Relaxed structures: F-43m ZnSe(100) on I41/a SrMoO4(001)

2 cells of ZnSe(100) on 1 of SrMoO4(001), with [001] along [100]; the film is strained by −4.5% and −4.5% in the plane and +5.1% along its normal. The learned potential PET-MAD placed the film on the substrate, for up to three pairs of terminations. DFT then relaxed up to 6 Å on each side of the interface, with the rest of the substrate held and the rest of the film rigid, and the same atoms of each slab alone.

The interface (7 Mo, 28 O, 14 Se, 7 Sr and 14 Zn atoms), relaxed in r2SCAN+rVV10:
70
Lattice="5.3917 0 0 0 5.3917 0 0 0 53.76" pbc="T T F"
O 4.553 1.185 6.958
O 0.833 4.214 6.955
Mo 5.388 0.002 7.945
Sr 2.691 2.696 7.925
O 1.288 0.849 8.866
O 4.1 4.542 8.864
O 4.12 1.903 9.883
O 1.27 3.488 9.885
Mo 5.391 2.695 10.842
Sr 2.694 0 10.851
O 0.76 1.437 11.831
O 4.63 3.954 11.83
O 3.457 1.424 12.852
O 1.934 3.968 12.852
Sr 0 0 13.832
Mo 2.696 2.696 13.832
O 1.424 1.934 14.812
O 3.968 3.457 14.812
O 3.968 0.761 15.825
O 1.424 4.63 15.825
Mo 2.696 0 16.805
Sr 0 2.696 16.805
O 1.934 1.272 17.785
O 3.457 4.12 17.785
O 4.63 1.272 18.798
O 0.761 4.12 18.798
Mo 0 0 19.778
Sr 2.696 2.696 19.778
O 1.272 0.761 20.759
O 4.12 4.63 20.759
O 4.12 1.941 21.779
O 1.273 3.451 21.779
Sr 2.697 0 22.748
Mo 0.001 2.696 22.759
O 0.76 1.424 23.737
O 4.636 3.968 23.737
O 3.47 1.396 24.739
O 1.928 3.998 24.742
Mo 2.7 2.696 25.673
Sr 0.003 0.001 25.783
O 1.39 1.942 26.604
O 4.012 3.447 26.604
Zn 0.006 2.696 28.108
Se 3.908 1.076 28.74
Se 1.498 4.314 28.739
Zn 2.703 2.696 30.154
Zn 0.008 0 30.33
Se 1.373 1.392 31.73
Se 4.035 3.999 31.73
Zn 2.704 0 33.2
Zn 0.008 2.695 33.226
Se 4.052 1.347 34.695
Se 1.356 4.043 34.695
Zn 0.008 0 36.178
Zn 2.704 2.695 36.178
Se 1.356 1.347 37.66
Se 4.052 4.043 37.66
Zn 2.704 0 39.143
Zn 0.008 2.695 39.143
Se 4.052 1.347 40.626
Se 1.356 4.043 40.626
Zn 0.008 0 42.109
Zn 2.704 2.695 42.109
Se 1.364 1.359 43.59
Se 4.042 4.035 43.59
Zn 2.703 0.001 45.086
Zn 0.006 2.697 45.088
Se 4.269 1.131 46.619
Se 1.141 4.261 46.618
Zn 2.704 2.694 46.787

The strained slab of F-43m ZnSe(100) alone (14 Se and 14 Zn atoms), relaxed in r2SCAN+rVV10:
28
Lattice="5.3917 0 0 0 5.3917 0 0 0 32" pbc="T T F"
Zn 0.007 2.697 6.877
Se 3.838 1.129 7.046
Se 1.574 4.259 7.044
Zn 0.01 0 8.577
Zn 2.702 2.695 8.574
Se 1.345 1.359 10.075
Se 4.067 4.027 10.074
Zn 2.709 5.391 11.54
Zn 0.011 2.696 11.564
Se 4.054 1.349 13.031
Se 1.359 4.045 13.031
Zn 0.011 0.001 14.514
Zn 2.706 2.696 14.514
Se 1.359 1.349 15.997
Se 4.054 4.045 15.997
Zn 2.706 0.001 17.48
Zn 0.011 2.696 17.48
Se 4.054 1.349 18.962
Se 1.359 4.045 18.962
Zn 0.011 0.001 20.445
Zn 2.706 2.696 20.445
Se 1.367 1.36 21.926
Se 4.044 4.036 21.926
Zn 2.705 0.002 23.422
Zn 0.009 2.699 23.424
Se 4.272 1.132 24.955
Se 1.144 4.262 24.954
Zn 2.706 2.695 25.123

The interface (7 Mo, 28 O, 14 Se, 7 Sr and 14 Zn atoms), relaxed in r2SCAN+rVV10:
70
Lattice="5.3917 0 0 0 5.3917 0 0 0 56" pbc="T T F"
O 4.553 1.185 6.606
O 0.833 4.214 6.604
Mo 5.388 0.002 7.593
Sr 2.691 2.696 7.573
O 1.288 0.849 8.514
O 4.1 4.542 8.513
O 4.12 1.903 9.532
O 1.27 3.488 9.533
Sr 2.694 0 10.499
Mo 5.391 2.695 10.491
O 0.76 1.437 11.479
O 4.63 3.954 11.478
O 3.457 1.424 12.5
O 1.934 3.968 12.5
Sr 0 0 13.48
Mo 2.696 2.696 13.48
O 1.424 1.934 14.46
O 3.968 3.457 14.46
O 3.968 0.761 15.473
O 1.424 4.63 15.473
Mo 2.696 0 16.453
Sr 0 2.696 16.453
O 1.934 1.272 17.433
O 3.457 4.12 17.433
O 4.63 1.272 18.447
O 0.761 4.12 18.447
Mo 0 0 19.427
Sr 2.696 2.696 19.427
O 1.272 0.761 20.407
O 4.12 4.63 20.407
O 4.137 1.932 21.426
O 1.255 3.458 21.428
Mo 0 2.694 22.418
Sr 2.696 5.39 22.402
O 0.803 1.435 23.383
O 4.601 3.962 23.384
O 3.549 1.408 24.355
O 1.865 4 24.391
Sr 5.388 0.001 25.337
Mo 2.706 2.69 25.291
O 1.533 1.855 26.287
O 3.895 3.472 26.315
Se 1.119 4.503 28.273
Zn 1.775 0.543 29.933
Zn 5.075 3.816 29.918
Se 0.733 2.131 31.372
Se 3.477 4.863 31.358
Zn 2.176 3.433 32.824
Zn 4.837 0.757 32.893
Se 3.489 2.11 34.348
Se 0.818 4.782 34.33
Zn 2.149 0.755 35.822
Zn 4.844 3.451 35.822
Se 0.801 2.103 37.304
Se 3.496 4.799 37.304
Zn 4.844 0.755 38.787
Zn 2.149 3.451 38.787
Se 3.496 2.103 40.27
Se 0.801 4.799 40.27
Zn 2.149 0.755 41.753
Zn 4.844 3.451 41.753
Se 0.801 2.103 43.236
Se 3.496 4.799 43.236
Zn 4.856 0.768 44.716
Zn 2.135 3.439 44.716
Se 3.499 2.105 46.212
Se 0.8 4.8 46.212
Zn 2.464 0.444 47.628
Zn 4.534 3.766 47.631
Se 3.493 4.795 49.383

The strained slab of F-43m ZnSe(100) alone (14 Se and 14 Zn atoms), relaxed in r2SCAN+rVV10:
28
Lattice="5.3917 0 0 0 5.3917 0 0 0 34.56" pbc="T T F"
Se 0.795 4.798 6.659
Zn 1.817 0.422 8.435
Zn 5.17 3.775 8.434
Se 0.796 2.099 9.857
Se 3.493 4.793 9.857
Zn 4.824 0.767 11.351
Zn 2.163 3.427 11.351
Se 3.492 2.096 12.844
Se 0.797 4.792 12.819
Zn 2.145 0.747 14.313
Zn 4.841 3.443 14.313
Se 0.797 2.095 15.795
Se 3.493 4.791 15.795
Zn 4.841 0.747 17.278
Zn 2.145 3.443 17.278
Se 3.493 2.095 18.761
Se 0.797 4.791 18.761
Zn 2.145 0.747 20.244
Zn 4.841 3.443 20.244
Se 0.797 2.095 21.727
Se 3.493 4.791 21.727
Zn 4.852 0.761 23.207
Zn 2.132 3.432 23.207
Se 3.495 2.098 24.703
Se 0.797 4.792 24.702
Zn 2.461 0.436 26.119
Zn 4.531 3.759 26.122
Se 3.49 4.788 27.874
